Relaxed surfaces of TiSb (P63/mmc)

Miller indices refer to the conventional cell with roughly a = 4.1 Å, c = 6.2 Å. A slab's termination, or an adsorbate's site, needn't be the most stable one. Unless it was free, the lattice is the bulk crystal's, which may come from another functional.

A (10-10) slab with H added as an adsorbate (HSb16Ti16), relaxed in RPBE with the first 24 atoms held:
33
Lattice="4.0931 6.2722 0 -4.0931 6.2722 0 0 0 27.7059" pbc="T T F"
Sb -2.047 4.704 5.999
Sb 2.047 4.704 5.999
Ti 0 3.27 7.297
Ti 0 6.138 7.297
Ti 0 9.542 7.297
Ti 0 12.411 7.297
Sb -2.047 7.84 8.406
Sb 2.047 7.84 8.406
Sb 0 4.704 9.647
Sb 0 10.976 9.647
Ti -2.047 3.136 10.83
Ti 2.047 3.136 10.83
Ti -2.047 6.272 10.83
Ti 2.047 6.272 10.83
Sb 0 1.568 12.012
Sb 0 7.84 12.012
Sb -2.047 4.704 13.194
Sb 2.047 4.704 13.194
Ti 0 0 14.376
Ti 0 3.136 14.376
Ti 0 6.272 14.376
Ti 0 9.408 14.376
Sb -2.047 7.84 15.559
Sb 2.047 7.84 15.559
Sb 0.056 4.704 16.748
Sb -0.056 10.977 16.748
Ti -2.046 3.163 17.929
Ti -2.044 6.245 17.93
Ti 2.045 6.417 17.921
Ti -2.046 9.262 17.922
Sb 0 1.567 19.147
H -2.048 4.704 19.053
Sb 0.003 7.839 19.149

A (10-10) slab with NH2 added as an adsorbate (H2NSb16Ti16), relaxed in RPBE with the first 24 atoms held:
35
Lattice="4.0931 6.2722 0 -4.0931 6.2722 0 0 0 27.7059" pbc="T T F"
Sb -2.047 4.704 5.999
Sb 2.047 4.704 5.999
Ti 0 3.27 7.297
Ti 0 6.138 7.297
Ti 0 9.542 7.297
Ti 0 12.411 7.297
Sb -2.047 7.84 8.406
Sb 2.047 7.84 8.406
Sb 0 4.704 9.647
Sb 0 10.976 9.647
Ti -2.047 3.136 10.83
Ti 2.047 3.136 10.83
Ti -2.047 6.272 10.83
Ti 2.047 6.272 10.83
Sb 0 1.568 12.012
Sb 0 7.84 12.012
Sb -2.047 4.704 13.194
Sb 2.047 4.704 13.194
Ti 0 0 14.376
Ti 0 3.136 14.376
Ti 0 6.272 14.376
Ti 0 9.408 14.376
Sb -2.047 7.84 15.559
Sb 2.047 7.84 15.559
Sb 0.045 4.705 16.741
Sb -0.049 10.977 16.74
Ti 2.045 6.42 17.914
Ti -2.047 9.263 17.91
Ti -2.05 3.184 17.998
Ti -2.049 6.227 17.999
Sb -0.001 1.571 19.15
Sb -0.002 7.842 19.151
N -2.047 4.705 19.5
H -2.864 4.705 20.114
H -1.226 4.705 20.111
